Relaxed structures: Im-3m Na(110) on Pbam Y4C5(010)

6 cells of Na(110) on 3 of Y4C5(010), with [1-1-1] along [001]; the film is strained by +1.1% and −3.9% in the plane and +1.4% along its normal. The learned potential PET-MAD placed the film on the substrate, for up to three pairs of terminations. DFT then relaxed up to 6 Å on each side of the interface, with the rest of the substrate held and the rest of the film rigid, and the same atoms of each slab alone.

The interface (C30Na24Y24), relaxed in r2SCAN+rVV10:
78
Lattice="3.6613 0 0 0 19.7013 0 0 0 34.56" pbc="T T F"
Y 1.826 5.007 6.631
Y 1.826 11.575 6.631
Y 1.826 18.142 6.631
C 3.658 6.491 7.129
C 3.658 13.058 7.129
C 3.658 19.626 7.129
Y 1.83 1.578 7.517
Y 1.83 8.146 7.517
Y 1.83 14.713 7.517
C 1.83 4.011 8.831
C 1.83 10.578 8.831
C 1.83 17.145 8.831
Y 0.001 5.858 9.45
Y 0.001 12.425 9.45
Y 0.001 18.993 9.45
C 1.831 0.958 9.795
C 1.831 7.525 9.795
C 1.831 14.092 9.795
C 1.829 4.195 10.158
C 1.829 10.762 10.158
C 1.829 17.329 10.158
Y 0 2.576 10.617
Y 0 9.143 10.617
Y 0 15.711 10.617
C 1.828 0.661 11.095
C 1.828 7.228 11.095
C 1.828 13.795 11.095
Y 1.828 4.848 12.48
Y 1.835 11.422 12.48
Y 1.827 17.987 12.475
C 3.659 3.265 12.985
C 0.005 9.841 13
C 3.657 16.411 12.985
Y 1.828 14.762 13.448
Y 1.825 1.616 13.452
Y 1.837 8.198 13.467
C 1.837 6.058 14.814
C 1.847 12.657 14.812
C 1.807 19.206 14.828
Y 3.659 3.8 15.348
Y 3.652 16.952 15.349
Y 0.011 10.382 15.366
C 1.818 2.199 15.793
C 1.841 8.773 15.844
C 1.832 15.348 15.785
C 1.847 11.975 15.947
C 1.836 5.375 15.957
C 1.807 18.538 15.972
Y 0.009 7.092 16.358
Y 3.625 0.561 16.47
Y 0.026 13.705 16.455
C 1.786 2.232 17.114
C 1.865 15.375 17.106
C 1.84 8.777 17.175
Na 1.912 4.51 18.347
Na 1.836 11.164 18.346
Na 1.738 17.63 18.36
Na 0.009 8.572 19.19
Na 1.487 1.574 19.443
Na 2.163 14.685 19.428
Na 1.136 6.167 21.631
Na 0.111 12.527 21.61
Na 2.868 19.157 21.677
Na 3.37 3.028 22.048
Na 2.135 9.457 22.116
Na 0.822 16.052 22.102
Na 1.03 1.264 24.912
Na 2.25 4.548 24.912
Na 3.47 7.831 24.912
Na 1.03 11.115 24.912
Na 2.25 14.399 24.912
Na 3.47 17.682 24.912
Na 3.471 2.91 27.909
Na 1.03 6.194 27.909
Na 2.25 9.477 27.909
Na 3.471 12.761 27.909
Na 1.03 16.044 27.909
Na 2.25 19.328 27.909

The strained slab of Im-3m Na(110) alone (Na24), relaxed in r2SCAN+rVV10:
24
Lattice="3.6613 0 0 0 19.7013 0 0 0 22.4" pbc="T T F"
Na 1.025 1.337 6.754
Na 2.24 4.626 6.775
Na 3.479 7.906 6.753
Na 1.057 11.187 6.759
Na 2.266 14.469 6.762
Na 3.477 17.756 6.751
Na 3.489 2.976 9.693
Na 1.005 6.271 9.699
Na 2.265 9.546 9.691
Na 3.483 12.831 9.695
Na 1.033 16.124 9.691
Na 2.254 19.401 9.691
Na 1.032 1.341 12.652
Na 2.252 4.625 12.652
Na 3.473 7.908 12.652
Na 1.032 11.192 12.652
Na 2.252 14.475 12.652
Na 3.473 17.759 12.652
Na 3.473 2.987 15.649
Na 1.032 6.27 15.649
Na 2.253 9.554 15.649
Na 3.473 12.837 15.649
Na 1.032 16.121 15.649
Na 2.253 19.404 15.649

The interface (C30Na24Y24), relaxed in r2SCAN+rVV10:
78
Lattice="3.6613 0 0 0 19.7013 0 0 0 35.84" pbc="T T F"
C 1.828 4.335 7.012
C 1.828 10.902 7.012
C 1.828 17.469 7.012
Y 3.656 5.945 7.449
Y 3.656 12.512 7.449
Y 3.656 19.079 7.449
C 1.828 0.984 7.893
C 1.828 7.551 7.893
C 1.828 14.118 7.893
C 1.824 4.34 8.307
C 1.824 10.907 8.307
C 1.824 17.474 8.307
Y 3.658 2.66 8.644
Y 3.658 9.227 8.644
Y 3.658 15.794 8.644
C 1.828 0.64 9.171
C 1.828 7.207 9.171
C 1.828 13.775 9.171
Y 1.828 4.907 10.614
Y 1.828 11.474 10.614
Y 1.828 18.041 10.614
C 3.659 3.276 11.047
C 3.659 9.843 11.047
C 3.659 16.41 11.047
Y 1.831 1.682 11.574
Y 1.831 8.249 11.574
Y 1.831 14.816 11.574
C 1.852 5.947 12.992
C 1.821 12.528 12.98
C 1.82 19.078 12.992
Y 0.008 3.947 13.438
Y 0.001 10.513 13.432
Y 3.65 17.082 13.435
C 1.83 2.356 13.85
C 1.845 8.925 13.849
C 1.815 15.492 13.854
C 1.863 5.594 14.272
C 1.811 12.16 14.255
C 1.816 18.726 14.273
Y 3.646 0.681 14.634
Y 0.041 7.253 14.635
Y 3.635 13.816 14.629
C 1.822 2.523 15.173
C 1.865 9.093 15.173
C 1.806 15.655 15.176
Y 1.784 11.565 16.546
Y 1.894 5.016 16.576
Y 1.812 18.139 16.572
C 3.635 0.054 17.031
C 0.079 6.632 17.029
C 3.611 13.175 17.019
Y 1.78 1.602 17.4
Y 1.938 8.176 17.402
Y 1.777 14.716 17.406
Na 0.173 6.111 19.619
Na 3.471 12.519 19.559
Na 0.04 19.226 19.608
Na 3.595 16.139 20.24
Na 3.032 3.113 20.274
Na 1.072 9.65 20.404
Na 1.465 14.226 22.746
Na 0.243 1.175 22.931
Na 2.645 7.707 22.854
Na 2.123 17.757 22.947
Na 1.289 4.595 23.009
Na 3.38 11.163 23.102
Na 2.433 2.887 25.941
Na 3.653 6.171 25.941
Na 1.212 9.454 25.941
Na 2.433 12.738 25.941
Na 3.653 16.021 25.941
Na 1.212 19.305 25.941
Na 3.653 1.249 28.938
Na 1.212 4.533 28.938
Na 2.433 7.816 28.938
Na 3.653 11.1 28.938
Na 1.212 14.384 28.938
Na 2.433 17.667 28.938
